Relaxed crystal structures

W2IrB2 (Immm), relaxed in r2SCAN+rVV10:
{"group": "Immm", "cell": {"a": 7.342, "b": 4.723, "c": 3.24}, "sites": [["W", "4f", 0.1947, 0.5, 0], ["Ir", "2a", 0, 0, 0], ["B", "4h", 0, 0.3115, 0.5]]}

WIrGe3 (P-4c2), relaxed in r2SCAN+rVV10:
{"group": "P-4c2", "cell": {"a": 5.822, "c": 9.584}, "sites": [["W", "2b", 0.5, 0.5, 0.25], ["W", "2c", 0, 0, 0], ["Ir", "4i", 0, 0.5, 0.1156], ["Ge", "4f", 0.168, 0.168, 0.75], ["Ge", "8j", 0.3442, 0.217, 0.0853]]}

W2Ir3B5 (Amm2), relaxed in r2SCAN+rVV10:
{"group": "Amm2", "cell": {"a": 2.857, "b": 14.689, "c": 5.125}, "sites": [["Ir", "2a", 0, 0, 0], ["W", "4d", 0, 0.1006, 0.4996], ["Ir", "4d", 0, 0.1981, 0.0007], ["B", "2b", 0.5, 0, 0.3453], ["B", "4e", 0.5, 0.0967, 0.8353], ["B", "4e", 0.5, 0.2039, 0.331]]}

W2Ir3B5 (Imm2), relaxed in r2SCAN+rVV10:
{"group": "Imm2", "cell": {"a": 2.874, "b": 15.68, "c": 4.689}, "sites": [["W", "4d", 0, 0.3487, 0], ["Ir", "2a", 0, 0, 0.4992], ["Ir", "4d", 0, 0.0946, 1], ["B", "2b", 0, 0.5, 0.6556], ["B", "4d", 0, 0.2214, 0.2001], ["B", "4d", 0, 0.2207, 0.8002]]}

Ti6W3Hg (R3m), relaxed in r2SCAN+rVV10:
{"group": "R3m", "cell": {"a": 4.509, "c": 27.771}, "sites": [["Hg", "3a", 0, 0, 0], ["Ti", "3a", 0, 0, 0.1007], ["W", "3a", 0, 0, 0.1969], ["Ti", "3a", 0, 0, 0.2955], ["W", "3a", 0, 0, 0.4004], ["Ti", "3a", 0, 0, 0.503], ["W", "3a", 0, 0, 0.6007], ["Ti", "3a", 0, 0, 0.7018], ["Ti", "3a", 0, 0, 0.8019], ["Ti", "3a", 0, 0, 0.8996]]}

Sc5W3IrHg (R3m), relaxed in r2SCAN+rVV10:
{"group": "R3m", "cell": {"a": 4.674, "c": 29.07}, "sites": [["Hg", "3a", 0, 0, 0], ["Sc", "3a", 0, 0, 0.1033], ["W", "3a", 0, 0, 0.2112], ["Sc", "3a", 0, 0, 0.3025], ["W", "3a", 0, 0, 0.3988], ["Sc", "3a", 0, 0, 0.4931], ["W", "3a", 0, 0, 0.5865], ["Sc", "3a", 0, 0, 0.706], ["Ir", "3a", 0, 0, 0.7993], ["Sc", "3a", 0, 0, 0.8929]]}

WMoIrB2 (Imm2), relaxed in r2SCAN+rVV10:
{"group": "Imm2", "cell": {"a": 4.722, "b": 3.237, "c": 7.342}, "sites": [["Ir", "2a", 0, 0, 0], ["W", "2b", 0, 0.5, 0.697], ["Mo", "2b", 0, 0.5, 0.3074], ["B", "4c", 0.1887, 0, 0.5014]]}
